Relaxed structures from a DFT study of Fe on Si's site at the Lomer edge dislocation in Si (Fd-3m)

They can include metastable forms and reference structures, such as a clean host or a free molecule. Learned potentials proposed many of the starting structures, and made any amorphous part.

The defect in the dipole's cell (FeSi559, charge +2, net moment 3.4 μB), relaxed in r2SCAN:
560
Lattice="19.118 -19.3038 -1.9265 19.1181 19.3038 1.9234 0 0 15.3992" pbc="T T T"
Si 29.313 -4.64 -0.137
Si 19.205 -17.252 -0.001
Si 21.216 -15.868 -0.003
Si 17.395 -15.837 0.001
Si 15.9 -11.684 -0.004
Si 19.634 -11.74 -0.003
Si 23.468 -11.737 -0.002
Si 12.128 -11.561 -0.002
Si 25.444 -10.375 -0.001
Si 10.194 -10.295 0
Si 14.054 -10.296 -0.002
Si 17.787 -10.32 -0.005
Si 21.553 -10.344 -0.003
Si 8.269 -6.474 0.001
Si 12.111 -6.474 -0.001
Si 15.822 -6.308 -0.004
Si 19.528 -6.189 -0.005
Si 23.399 -6.16 -0.006
Si 27.344 -6.054 -0.016
Si 31.281 -6.056 -0.014
Si 10.191 -5.238 0
Si 6.485 -5.021 0.001
Si 13.897 -5.021 -0.002
Si 17.579 -4.809 -0.004
Si 21.396 -4.8 -0.007
Si 25.289 -4.731 -0.022
Si 33.336 -4.733 -0.019
Si 9 -1.243 -0.001
Si 11.38 -1.244 0
Si 5.417 -0.763 0.001
Si 14.963 -0.762 -0.002
Si 1.552 -0.706 0.001
Si 18.832 -0.705 -0.002
Si 22.708 -0.661 -0.006
Si 35.916 -0.661 -0.005
Si 26.606 -0.533 -0.039
Si 32.023 -0.533 -0.037
Si 29.314 -3.097 1.808
Si 18.842 -18.595 1.922
Si 17.59 -14.486 1.926
Si 21.399 -14.499 1.923
Si 19.536 -13.105 1.923
Si 23.396 -13.136 1.924
Si 15.827 -12.998 1.921
Si 10.191 -9.015 1.924
Si 14.051 -9.012 1.922
Si 17.786 -8.983 1.92
Si 21.555 -8.951 1.92
Si 25.446 -8.938 1.922
Si 29.311 -8.927 1.919
Si 8.258 -7.748 1.925
Si 12.127 -7.748 1.924
Si 15.898 -7.621 1.922
Si 19.63 -7.558 1.92
Si 23.471 -7.564 1.919
Si 27.369 -7.49 1.916
Si 10.19 -3.994 1.925
Si 6.583 -3.721 1.926
Si 13.797 -3.721 1.923
Si 17.379 -3.453 1.92
Si 21.212 -3.429 1.918
Si 25.167 -3.341 1.909
Si 33.458 -3.343 1.912
Si 8.503 -2.476 1.924
Si 11.877 -2.476 1.925
Si 4.985 -2.094 1.925
Si 15.396 -2.092 1.923
Si 19.198 -2.047 1.922
Si 23.062 -2.016 1.916
Si 35.562 -2.017 1.917
Si 27.052 -1.879 1.882
Si 31.575 -1.88 1.883
Si 7.941 1.897 1.925
Si 12.441 1.897 1.925
Si 3.944 2.022 1.925
Si 16.44 2.021 1.925
Si 20.299 2.051 1.924
Si 24.088 2.103 1.928
Si 34.538 2.105 1.927
Si 27.627 2.466 1.91
Si 31 2.466 1.911
Si 10.19 3.114 1.925
Si 6.045 3.345 1.924
Si 14.337 3.344 1.926
Si 18.288 3.434 1.927
Si 22.114 3.465 1.932
Si 25.708 3.714 1.923
Si 32.92 3.715 1.919
Si 29.314 3.986 1.92
Si 8.256 7.481 1.925
Si 12.129 7.481 1.926
Si 16.035 7.565 1.927
Si 19.87 7.562 1.927
Si 23.604 7.618 1.926
Si 27.375 7.743 1.924
Si 10.192 8.922 1.924
Si 14.059 8.927 1.928
Si 17.95 8.957 1.927
Si 21.717 8.982 1.927
Si 25.451 9.007 1.925
Si 23.678 12.995 1.926
Si 16.106 13.141 1.923
Si 19.974 13.112 1.927
Si 18.109 14.501 1.923
Si 21.923 14.492 1.925
Si 19.2 -17.255 3.848
Si 21.212 -15.87 3.846
Si 17.384 -15.847 3.846
Si 15.899 -11.684 3.846
Si 19.636 -11.737 3.846
Si 23.471 -11.732 3.848
Si 12.127 -11.562 3.848
Si 25.448 -10.366 3.849
Si 10.194 -10.295 3.849
Si 14.054 -10.296 3.847
Si 17.787 -10.32 3.845
Si 21.556 -10.341 3.846
Si 12.111 -6.474 3.848
Si 15.824 -6.308 3.846
Si 19.532 -6.189 3.844
Si 23.401 -6.161 3.844
Si 27.353 -6.03 3.833
Si 31.271 -6.032 3.834
Si 10.191 -5.238 3.849
Si 13.898 -5.021 3.848
Si 17.582 -4.809 3.846
Si 21.4 -4.8 3.844
Si 25.293 -4.732 3.839
Si 33.331 -4.734 3.842
Si 29.312 -4.563 3.797
Si 9 -1.243 3.849
Si 14.966 -0.763 3.848
Si 18.84 -0.707 3.847
Si 22.722 -0.669 3.844
Si 35.902 -0.67 3.846
Si 26.67 -0.554 3.832
Si 31.957 -0.555 3.834
Si 7.544 0.548 3.849
Si 12.836 0.548 3.85
Si 3.602 0.669 3.849
Si 16.781 0.669 3.85
Si 20.663 0.709 3.849
Si 24.538 0.764 3.845
Si 34.09 0.764 3.842
Si 28.123 1.242 3.842
Si 30.505 1.241 3.843
Si 6.171 4.742 3.85
Si 25.605 5.015 3.848
Si 33.02 5.016 3.844
Si 29.312 5.23 3.845
Si 27.393 6.468 3.848
Si 31.234 6.468 3.846
Si 25.449 10.292 3.85
Si 16.033 11.737 3.848
Si 12.136 11.812 3.844
Si 18.291 15.872 3.849
Si 20.305 17.256 3.848
Si 8.269 -6.474 3.85
Si 6.484 -5.022 3.851
Si 11.38 -1.244 3.85
Si 5.413 -0.764 3.851
Si 1.543 -0.708 3.85
Si 10.191 4.574 3.85
Si 14.213 4.74 3.851
Si 18.104 4.803 3.852
Si 21.915 4.815 3.855
Si 8.231 6.037 3.85
Si 12.153 6.037 3.851
Si 16.106 6.166 3.853
Si 19.969 6.196 3.854
Si 23.68 6.305 3.851
Si 17.949 10.35 3.851
Si 21.717 10.319 3.852
Si 14.059 10.364 3.851
Si 19.873 11.743 3.851
Si 23.605 11.682 3.851
Si 22.12 15.848 3.851
Si 18.842 -18.595 5.773
Si 17.589 -14.487 5.767
Si 21.398 -14.499 5.77
Si 19.536 -13.106 5.768
Si 23.395 -13.136 5.771
Si 15.827 -12.998 5.77
Si 10.191 -9.015 5.774
Si 14.052 -9.011 5.771
Si 17.787 -8.982 5.77
Si 21.557 -8.95 5.771
Si 25.454 -8.926 5.771
Si 29.311 -8.92 5.772
Si 8.257 -7.748 5.775
Si 12.127 -7.748 5.773
Si 15.899 -7.621 5.771
Si 19.632 -7.557 5.77
Si 23.473 -7.561 5.771
Si 27.381 -7.469 5.772
Si 10.19 -3.994 5.774
Si 6.582 -3.721 5.776
Si 13.798 -3.721 5.772
Si 17.381 -3.454 5.77
Si 21.215 -3.431 5.77
Si 25.168 -3.342 5.77
Si 33.456 -3.344 5.773
Si 29.314 -3.11 5.772
Si 8.502 -2.477 5.774
Si 11.878 -2.477 5.775
Si 4.984 -2.094 5.775
Si 15.397 -2.093 5.773
Si 19.2 -2.048 5.773
Si 23.064 -2.018 5.772
Si 35.56 -2.019 5.772
Si 27.062 -1.89 5.771
Si 31.564 -1.891 5.773
Si 7.939 1.897 5.774
Si 12.442 1.896 5.774
Si 3.941 2.021 5.774
Si 16.442 2.02 5.774
Si 20.304 2.048 5.773
Si 24.107 2.088 5.773
Si 34.519 2.09 5.771
Si 27.626 2.468 5.771
Si 31.001 2.469 5.772
Si 10.19 3.114 5.774
Si 6.044 3.344 5.774
Si 14.339 3.343 5.776
Si 18.291 3.432 5.776
Si 22.124 3.454 5.776
Si 25.708 3.717 5.775
Si 32.919 3.717 5.77
Si 29.314 3.987 5.772
Si 8.257 7.487 5.774
Si 12.128 7.486 5.775
Si 16.032 7.569 5.777
Si 19.868 7.565 5.776
Si 23.605 7.618 5.776
Si 27.376 7.742 5.773
Si 10.192 8.931 5.774
Si 14.055 8.935 5.778
Si 17.948 8.96 5.776
Si 21.717 8.982 5.777
Si 25.452 9.007 5.775
Si 23.676 12.995 5.776
Si 16.104 13.14 5.773
Si 19.97 13.112 5.776
Si 18.104 14.502 5.774
Si 21.92 14.492 5.775
Si 19.205 -17.253 7.697
Si 21.215 -15.869 7.695
Si 17.394 -15.837 7.69
Si 15.9 -11.684 7.695
Si 19.634 -11.739 7.694
Si 23.47 -11.733 7.693
Si 12.128 -11.561 7.697
Si 25.448 -10.367 7.693
Si 10.194 -10.295 7.699
Si 14.054 -10.296 7.696
Si 17.787 -10.32 7.694
Si 21.554 -10.343 7.694
Si 8.269 -6.474 7.7
Si 12.111 -6.474 7.698
Si 15.824 -6.308 7.696
Si 19.532 -6.189 7.695
Si 23.401 -6.161 7.698
Si 27.353 -6.031 7.71
Si 31.271 -6.032 7.711
Si 10.191 -5.239 7.699
Si 6.484 -5.022 7.7
Si 13.898 -5.021 7.698
Si 17.581 -4.809 7.696
Si 21.4 -4.8 7.697
Si 25.292 -4.732 7.703
Si 33.331 -4.734 7.705
Si 29.312 -4.563 7.747
Si 8.999 -1.244 7.699
Si 11.38 -1.244 7.699
Si 5.413 -0.764 7.7
Si 14.966 -0.763 7.697
Si 1.543 -0.708 7.701
Si 18.84 -0.708 7.697
Si 22.722 -0.669 7.698
Si 35.901 -0.67 7.7
Si 26.67 -0.554 7.71
Si 31.957 -0.555 7.711
Si 7.544 0.548 7.699
Si 12.836 0.547 7.699
Si 3.602 0.669 7.699
Si 16.781 0.669 7.699
Si 20.663 0.708 7.7
Si 24.538 0.764 7.702
Si 34.089 0.764 7.7
Si 28.123 1.242 7.701
Si 30.505 1.241 7.702
Si 10.191 4.575 7.699
Si 6.171 4.743 7.698
Si 14.212 4.741 7.699
Si 18.104 4.803 7.7
Si 21.915 4.815 7.696
Si 25.605 5.015 7.7
Si 33.019 5.016 7.696
Si 29.312 5.23 7.699
Si 8.231 6.039 7.698
Si 12.152 6.038 7.699
Si 16.106 6.165 7.7
Si 19.969 6.196 7.698
Si 23.68 6.305 7.701
Si 27.392 6.468 7.698
Si 31.234 6.468 7.696
Si 21.715 10.32 7.701
Si 25.449 10.292 7.699
Si 14.051 10.377 7.7
Si 17.947 10.351 7.701
Si 16.031 11.74 7.7
Si 19.871 11.744 7.701
Si 23.604 11.682 7.7
Si 12.123 11.834 7.699
Si 22.118 15.848 7.701
Si 18.288 15.871 7.701
Si 20.302 17.255 7.698
Si 18.851 -18.592 9.622
Si 17.59 -14.486 9.619
Si 21.4 -14.498 9.619
Si 19.536 -13.106 9.619
Si 23.396 -13.136 9.618
Si 15.827 -12.997 9.62
Si 10.191 -9.015 9.623
Si 14.051 -9.012 9.621
Si 17.786 -8.983 9.619
Si 21.554 -8.952 9.62
Si 25.445 -8.939 9.62
Si 29.311 -8.927 9.625
Si 8.257 -7.749 9.625
Si 12.127 -7.749 9.623
Si 15.898 -7.621 9.621
Si 19.63 -7.558 9.62
Si 23.47 -7.565 9.623
Si 27.368 -7.491 9.627
Si 10.19 -3.994 9.624
Si 6.582 -3.721 9.625
Si 13.797 -3.721 9.622
Si 17.379 -3.454 9.62
Si 21.212 -3.429 9.622
Si 25.167 -3.341 9.632
Si 33.458 -3.343 9.635
Si 8.503 -2.477 9.623
Si 11.877 -2.477 9.624
Si 4.985 -2.094 9.625
Si 15.396 -2.092 9.623
Si 19.198 -2.047 9.624
Si 23.062 -2.016 9.627
Si 35.562 -2.017 9.628
Si 7.94 1.897 9.623
Si 12.441 1.897 9.623
Si 3.943 2.022 9.623
Si 16.439 2.021 9.623
Si 20.299 2.05 9.622
Si 24.087 2.103 9.617
Si 34.537 2.104 9.616
Si 27.627 2.465 9.633
Si 31 2.466 9.633
Si 10.19 3.114 9.623
Si 6.045 3.345 9.622
Si 14.337 3.343 9.624
Si 18.288 3.433 9.625
Si 22.114 3.465 9.62
Si 25.708 3.714 9.626
Si 32.92 3.715 9.621
Si 29.314 3.986 9.625
Si 8.257 7.487 9.623
Si 12.128 7.486 9.623
Si 16.032 7.569 9.623
Si 19.869 7.562 9.624
Si 23.604 7.618 9.625
Si 27.375 7.743 9.622
Si 10.192 8.931 9.624
Si 14.055 8.936 9.622
Si 17.949 8.959 9.625
Si 21.717 8.983 9.626
Si 25.451 9.007 9.624
Si 23.676 12.995 9.625
Si 16.104 13.14 9.627
Si 19.97 13.112 9.626
Si 18.104 14.502 9.627
Si 21.92 14.492 9.625
Si 29.313 -3.097 9.736
Si 27.052 -1.879 9.661
Si 31.574 -1.88 9.662
Si 19.207 -17.251 11.547
Si 21.217 -15.867 11.545
Si 17.394 -15.838 11.545
Si 15.9 -11.684 11.545
Si 19.634 -11.74 11.545
Si 23.468 -11.737 11.544
Si 12.128 -11.561 11.547
Si 25.444 -10.375 11.544
Si 10.194 -10.295 11.549
Si 14.054 -10.296 11.546
Si 17.787 -10.32 11.544
Si 21.553 -10.344 11.545
Si 8.269 -6.474 11.549
Si 12.111 -6.474 11.548
Si 15.822 -6.309 11.545
Si 19.528 -6.19 11.544
Si 23.399 -6.161 11.547
Si 10.191 -5.239 11.549
Si 13.897 -5.021 11.547
Si 17.578 -4.809 11.546
Si 21.395 -4.801 11.548
Si 9 -1.244 11.548
Si 11.38 -1.244 11.549
Si 5.417 -0.763 11.549
Si 14.963 -0.762 11.547
Si 1.551 -0.706 11.55
Si 18.832 -0.705 11.546
Si 22.708 -0.661 11.548
Si 7.546 0.549 11.548
Si 12.834 0.548 11.549
Si 3.607 0.671 11.548
Si 16.776 0.67 11.549
Si 20.654 0.711 11.549
Si 24.513 0.787 11.539
Si 34.113 0.787 11.537
Si 10.192 4.574 11.547
Si 6.171 4.742 11.547
Si 14.212 4.74 11.548
Si 18.103 4.804 11.548
Si 21.915 4.815 11.548
Si 25.604 5.015 11.55
Si 33.021 5.016 11.546
Si 29.312 5.234 11.547
Si 8.231 6.037 11.547
Si 12.152 6.037 11.547
Si 16.106 6.166 11.547
Si 19.969 6.196 11.549
Si 27.391 6.469 11.548
Si 31.236 6.469 11.545
Si 25.449 10.292 11.549
Si 14.058 10.364 11.548
Si 23.605 11.682 11.55
Si 20.304 17.256 11.549
Si 27.343 -6.055 11.558
Si 31.28 -6.055 11.561
Si 6.485 -5.022 11.55
Si 25.288 -4.732 11.563
Si 33.335 -4.733 11.566
Si 35.915 -0.662 11.55
Si 26.604 -0.532 11.581
Si 32.021 -0.534 11.583
Si 28.118 1.22 11.552
Si 30.51 1.22 11.553
Si 23.679 6.305 11.551
Si 17.949 10.349 11.55
Si 21.716 10.319 11.551
Si 16.033 11.737 11.552
Si 19.872 11.743 11.551
Si 12.135 11.813 11.555
Si 22.12 15.848 11.55
Si 18.291 15.872 11.553
Si 29.311 -4.64 11.682
Si 18.851 -18.592 13.472
Si 17.59 -14.486 13.472
Si 21.4 -14.499 13.471
Si 19.536 -13.106 13.471
Si 23.396 -13.137 13.471
Si 15.827 -12.997 13.47
Si 10.191 -9.015 13.473
Si 14.051 -9.012 13.471
Si 17.786 -8.983 13.469
Si 21.553 -8.953 13.47
Si 25.439 -8.949 13.471
Si 29.311 -8.936 13.472
Si 8.258 -7.748 13.475
Si 12.127 -7.748 13.473
Si 15.898 -7.621 13.471
Si 19.63 -7.558 13.47
Si 23.469 -7.567 13.47
Si 27.36 -7.511 13.471
Si 10.19 -3.994 13.474
Si 6.586 -3.722 13.475
Si 13.793 -3.722 13.472
Si 17.368 -3.454 13.47
Si 21.19 -3.428 13.469
Si 25.133 -3.306 13.47
Si 33.492 -3.308 13.473
Fe 29.313 -2.98 13.472
Si 8.504 -2.476 13.473
Si 11.876 -2.476 13.474
Si 4.991 -2.093 13.475
Si 15.39 -2.091 13.473
Si 19.184 -2.046 13.472
Si 23.035 -2.02 13.471
Si 35.589 -2.021 13.472
Si 27.034 -1.895 13.47
Si 31.592 -1.896 13.473
Si 7.941 1.897 13.473
Si 12.44 1.897 13.473
Si 3.945 2.022 13.473
Si 16.439 2.022 13.473
Si 20.297 2.052 13.473
Si 24.087 2.103 13.472
Si 34.538 2.104 13.471
Si 27.631 2.468 13.471
Si 30.996 2.468 13.472
Si 10.19 3.114 13.473
Si 6.046 3.345 13.472
Si 14.337 3.344 13.474
Si 18.287 3.435 13.475
Si 22.114 3.464 13.475
Si 25.709 3.713 13.474
Si 32.919 3.713 13.469
Si 29.314 3.991 13.472
Si 8.256 7.481 13.472
Si 12.129 7.481 13.473
Si 16.035 7.565 13.473
Si 19.87 7.562 13.475
Si 23.604 7.618 13.475
Si 27.375 7.743 13.473
Si 10.192 8.922 13.473
Si 14.059 8.927 13.472
Si 17.95 8.957 13.475
Si 21.717 8.983 13.476
Si 25.451 9.008 13.474
Si 23.678 12.994 13.475
Si 16.106 13.141 13.477
Si 19.973 13.112 13.476
Si 18.108 14.501 13.478
Si 21.923 14.492 13.475
Si 7.546 0.549 15.399
Si 12.834 0.549 15.399
Si 3.607 0.671 15.399
Si 16.776 0.671 15.399
Si 20.654 0.711 15.399
Si 24.514 0.786 15.406
Si 34.114 0.787 15.404
Si 28.119 1.22 15.39
Si 30.51 1.22 15.391
Si 10.192 4.573 15.399
Si 6.171 4.741 15.398
Si 14.213 4.74 15.4
Si 18.103 4.804 15.4
Si 21.915 4.815 15.401
Si 25.604 5.015 15.398
Si 33.021 5.016 15.394
Si 29.312 5.234 15.396
Si 8.23 6.036 15.398
Si 12.153 6.035 15.399
Si 16.106 6.165 15.4
Si 19.969 6.196 15.401
Si 23.68 6.305 15.4
Si 27.391 6.469 15.398
Si 31.236 6.469 15.396
Si 17.951 10.348 15.4
Si 21.717 10.319 15.401
Si 25.45 10.292 15.399
Si 14.065 10.353 15.399
Si 16.035 11.734 15.4
Si 19.873 11.743 15.401
Si 23.605 11.682 15.4
Si 12.144 11.793 15.399
Si 22.13 15.848 15.4
Si 18.313 15.874 15.4
Si 20.318 17.256 15.398
